Relaxed structures: Fd-3m YRh2(111) on P63/mmc Nb2GaC(0001)

1 cell of YRh2(111) on 3 of Nb2GaC(0001), with [1-10] along [1-100]; the film is strained by +2.4% and +2.4% in the plane and −1.9% along its normal. The learned potential PET-MAD placed the film on the substrate, for up to three pairs of terminations. DFT then relaxed up to 6 Å on each side of the interface, with the rest of the substrate held and the rest of the film rigid, and the same atoms of each slab alone.

The interface (6 C, 6 Ga, 12 Nb, 12 Rh and 6 Y atoms), relaxed in r2SCAN+rVV10:
42
Lattice="0 5.4146 0 -4.6892 -2.7073 0 0 0 38.4" pbc="T T F"
Ga -4.686 -0.906 6.801
Ga -3.123 1.801 6.801
Ga -1.56 4.508 6.801
Nb -3.128 -1.805 8.902
Nb -1.565 0.902 8.902
Nb -0.002 3.61 8.902
C -3.129 0 10.127
C -0.003 0 10.127
C -1.566 2.707 10.127
Nb -1.566 -0.903 11.352
Nb -3.129 1.805 11.352
Nb -0.003 1.805 11.352
Ga -3.126 -1.805 13.514
Ga -1.563 0.902 13.514
Ga 0 3.61 13.514
Nb -4.674 -0.909 15.684
Nb -1.571 -0.906 15.686
Nb -3.13 1.82 15.682
C -3.123 -0.016 16.914
C -4.66 2.715 16.931
C -1.587 2.724 16.91
Nb -4.68 0.869 18.088
Nb -1.55 0.937 18.074
Nb -3.112 -1.784 18.291
Rh -3.18 0.856 20.166
Rh -0.829 2.213 20.423
Y -0.841 -0.472 20.794
Rh -3.13 3.528 21.109
Y -3.35 0.715 22.878
Rh -0.279 0.778 23.202
Y -1.852 3.404 23.844
Rh -4.212 -0.62 25.369
Rh -1.867 0.734 25.371
Rh -4.21 2.088 25.373
Y -1.867 3.441 27.043
Rh -3.429 0.73 27.491
Y -0.303 0.733 27.967
Rh -2.65 -0.613 29.63
Rh -2.657 2.073 29.629
Rh -0.291 3.425 29.629
Y -0.302 0.726 31.172
Rh -1.862 3.435 31.649

The strained slab of Fd-3m YRh2(111) alone (12 Rh and 6 Y atoms), relaxed in r2SCAN+rVV10:
18
Lattice="0 5.4146 0 -4.6892 -2.7073 0 0 0 25.6" pbc="T T F"
Y -3.447 0.719 6.874
Rh -1.111 -0.629 8.244
Rh -1.109 2.105 8.25
Rh -3.428 -1.977 8.252
Y -3.443 0.748 9.943
Rh -0.322 0.738 10.308
Y -1.884 3.448 10.853
Rh -4.229 -0.612 12.444
Rh -1.885 0.742 12.446
Rh -4.227 2.096 12.448
Y -1.884 3.448 14.118
Rh -3.447 0.738 14.566
Y -0.32 0.741 15.042
Rh -2.667 -0.605 16.704
Rh -2.675 2.081 16.704
Rh -0.308 3.433 16.703
Y -0.32 0.734 18.247
Rh -1.879 3.443 18.724

The interface (6 C, 6 Ga, 12 Nb, 12 Rh and 6 Y atoms), relaxed in r2SCAN+rVV10:
42
Lattice="0 5.4146 0 -4.6892 -2.7073 0 0 0 38.4" pbc="T T F"
Ga -4.686 -0.906 6.551
Ga -3.123 1.801 6.551
Ga -1.56 4.508 6.551
Nb -3.128 -1.805 8.653
Nb -1.565 0.902 8.653
Nb -0.002 3.61 8.653
C -3.129 0 9.877
C -0.003 0 9.877
C -1.566 2.707 9.877
Nb -1.566 -0.903 11.102
Nb -3.129 1.805 11.102
Nb -0.003 1.805 11.102
Ga -3.126 -1.805 13.264
Ga -1.563 0.902 13.264
Ga 0 3.61 13.264
Nb -4.687 -0.903 15.434
Nb -3.124 1.803 15.437
Nb -1.562 4.511 15.427
C -4.686 -2.694 16.67
C -3.138 -0.001 16.67
C -1.556 2.698 16.668
Nb -4.651 0.934 17.884
Nb -1.61 0.921 17.886
Nb -3.119 3.563 17.885
Rh -3.133 1.804 19.859
Y -0.007 1.809 20.592
Rh -2.313 0.475 22.072
Rh -2.384 3.196 22.063
Rh -0.019 4.477 22.066
Y -0.005 1.817 23.707
Rh -1.571 -0.897 24.174
Y -3.132 1.817 24.621
Rh -3.129 -0.89 26.28
Rh -0.784 0.464 26.278
Rh -0.783 3.172 26.283
Y -3.13 1.819 27.896
Rh -0.003 1.816 28.466
Y -1.566 -0.888 28.761
Rh -3.883 0.488 30.502
Rh -1.597 1.813 30.505
Rh -3.888 3.14 30.502
Y -1.545 4.522 31.854

The strained slab of Fd-3m YRh2(111) alone (12 Rh and 6 Y atoms), relaxed in r2SCAN+rVV10:
18
Lattice="0 5.4146 0 -4.6892 -2.7073 0 0 0 25.6" pbc="T T F"
Rh -3.145 1.803 6.878
Y -0.012 1.812 7.307
Rh -2.345 0.465 8.928
Rh -2.353 3.176 8.935
Rh -0.015 4.533 8.928
Y -0.012 1.817 10.537
Rh -1.578 -0.896 11.039
Y -3.138 1.818 11.502
Rh -0.793 0.467 13.15
Rh -3.138 -0.887 13.152
Rh -0.791 3.175 13.154
Y -3.138 1.822 14.767
Rh -0.012 1.818 15.337
Y -1.574 -0.885 15.632
Rh -3.892 0.491 17.373
Rh -1.606 1.815 17.377
Rh -3.897 3.143 17.374
Y -1.553 -0.89 18.726

The interface (6 C, 6 Ga, 12 Nb, 12 Rh and 6 Y atoms), relaxed in r2SCAN+rVV10:
42
Lattice="0 5.4146 0 -4.6892 -2.7073 0 0 0 38.4" pbc="T T F"
Ga -4.686 -0.906 7.061
Ga -3.123 1.801 7.061
Ga -1.56 4.508 7.061
Nb -3.128 -1.805 9.163
Nb -1.565 0.902 9.163
Nb -0.002 3.61 9.163
C -3.129 0 10.387
C -0.003 0 10.387
C -1.566 2.707 10.387
Nb -1.566 -0.903 11.613
Nb -3.129 1.805 11.613
Nb -0.003 1.805 11.613
Ga -3.126 -1.805 13.775
Ga -1.563 0.902 13.775
Ga 0 3.61 13.775
Nb -4.682 -0.9 15.941
Nb -3.127 1.805 15.949
Nb -1.558 4.507 15.936
C -3.12 0.015 17.182
C -4.678 2.696 17.178
C -1.573 2.707 17.178
Nb -3.157 -1.752 18.391
Nb -1.511 0.898 18.358
Nb -0.035 3.561 18.404
Rh -4.565 -0.833 20.657
Y -3.006 1.856 20.913
Y -1.45 4.569 21.525
Rh -3.797 -2.169 23.097
Rh -3.807 0.46 23.092
Rh -1.391 1.841 23.097
Y -1.43 4.562 24.778
Rh -2.995 1.856 25.178
Y -4.563 -0.857 25.694
Rh -2.233 0.52 27.334
Rh -4.524 1.846 27.337
Rh -2.232 3.171 27.332
Y -4.561 -0.863 28.941
Rh -1.434 4.551 29.363
Y -3.001 1.843 30.283
Rh -3.019 -0.867 31.383
Rh -0.644 0.51 31.382
Rh -0.648 3.18 31.387

The strained slab of Fd-3m YRh2(111) alone (12 Rh and 6 Y atoms), relaxed in r2SCAN+rVV10:
18
Lattice="0 5.4146 0 -4.6892 -2.7073 0 0 0 24" pbc="T T F"
Y -2.982 1.862 6.532
Rh -4.541 -0.839 6.91
Y -1.425 4.561 7.67
Rh -3.77 0.502 9.06
Rh -1.41 1.86 9.058
Rh -3.773 3.225 9.059
Y -1.42 4.577 10.822
Rh -2.982 1.866 11.159
Y -4.549 -0.841 11.696
Rh -2.219 0.536 13.336
Rh -4.51 1.862 13.338
Rh -2.218 3.187 13.333
Y -4.547 -0.847 14.943
Rh -1.42 4.567 15.364
Y -2.986 1.859 16.285
Rh -3.005 -0.851 17.385
Rh -0.63 0.526 17.384
Rh -0.634 3.196 17.388
